Relaxed crystal structures

RbFe2As2 (I4/mmm), relaxed in r2SCAN+rVV10:
{"group": "I4/mmm", "cell": {"a": 3.945, "c": 14.307}, "sites": [["Rb", "2a", 0, 0, 0], ["Fe", "4d", 0, 0.5, 0.25], ["As", "4e", 0, 0, 0.3464]]}

RbFe2As2 (I4/mmm), relaxed in PBEsol:
{"group": "I4/mmm", "cell": {"a": 3.685, "c": 14.533}, "sites": [["Rb", "2a", 0, 0, 0], ["Fe", "4d", 0, 0.5, 0.25], ["As", "4e", 0, 0, 0.3458]]}

RbCu2As4 (I4/mmm), relaxed in r2SCAN+rVV10:
{"group": "I4/mmm", "cell": {"a": 7.008, "c": 6.368}, "sites": [["Rb", "2a", 0, 0, 0], ["Cu", "4d", 0, 0.5, 0.25], ["As", "8j", 0.2528, 0.5, 0]]}

RbNi2As4 (I4/mmm), relaxed in r2SCAN+rVV10:
{"group": "I4/mmm", "cell": {"a": 7.017, "c": 5.928}, "sites": [["Rb", "2a", 0, 0, 0], ["Ni", "4d", 0, 0.5, 0.25], ["As", "8j", 0.2474, 0.5, 0]]}

RbAu2As4 (I4/mmm), relaxed in r2SCAN+rVV10:
{"group": "I4/mmm", "cell": {"a": 6.996, "c": 7.347}, "sites": [["Rb", "2a", 0, 0, 0], ["Au", "4d", 0, 0.5, 0.25], ["As", "8j", 0.2521, 0.5, 0]]}

RbRh4As4 (I4/m), relaxed in r2SCAN+rVV10:
{"group": "I4/m", "cell": {"a": 9.914, "c": 3.821}, "sites": [["Rb", "2b", 0, 0, 0.5], ["Rh", "8h", 0.2843, 0.153, 0], ["As", "8h", 0.0834, 0.3, 0]]}

RbCu2As4 (Fddd), relaxed in r2SCAN+rVV10:
{"group": "Fddd", "origin": 2, "cell": {"a": 5.728, "b": 19.935, "c": 10.692}, "sites": [["Rb", "8a", 0.125, 0.125, 0.125], ["Cu", "16f", 0.125, 0.5058, 0.125], ["As", "32h", 0.1864, 0.5659, 0.9322]]}

RbCu3As3 (Pm-3n), relaxed in r2SCAN+rVV10:
{"group": "Pm-3n", "cell": {"a": 6.664}, "sites": [["Rb", "2a", 0, 0, 0], ["Cu", "6c", 0.25, 0, 0.5], ["As", "6d", 0.25, 0.5, 0]]}

RbCu2As4 (Cmce), relaxed in r2SCAN+rVV10:
{"group": "Cmce", "cell": {"a": 6.975, "b": 9.487, "c": 9.412}, "sites": [["Rb", "4a", 0, 0, 0], ["Cu", "8f", 0, 0.6093, 0.1067], ["As", "8f", 0, 0.3619, 0.1423], ["As", "8e", 0.25, 0.2146, 0.25]]}

RbGa4As2 (Cmce), relaxed in r2SCAN+rVV10:
{"group": "Cmce", "cell": {"a": 6.629, "b": 10.35, "c": 10.216}, "sites": [["Rb", "4a", 0, 0, 0], ["As", "8f", 0, 0.6145, 0.1268], ["Ga", "8f", 0, 0.3738, 0.1158], ["Ga", "8e", 0.25, 0.2506, 0.25]]}

RbCu2As4 (P42/mmc), relaxed in r2SCAN+rVV10:
{"group": "P4_2/mmc", "cell": {"a": 6.864, "c": 6.761}, "sites": [["Rb", "2c", 0, 0.5, 0], ["Cu", "4k", 0.2598, 0.5, 0.5], ["As", "4j", 0.2697, 0, 0], ["As", "2e", 0, 0, 0.25], ["As", "2f", 0.5, 0.5, 0.25]]}
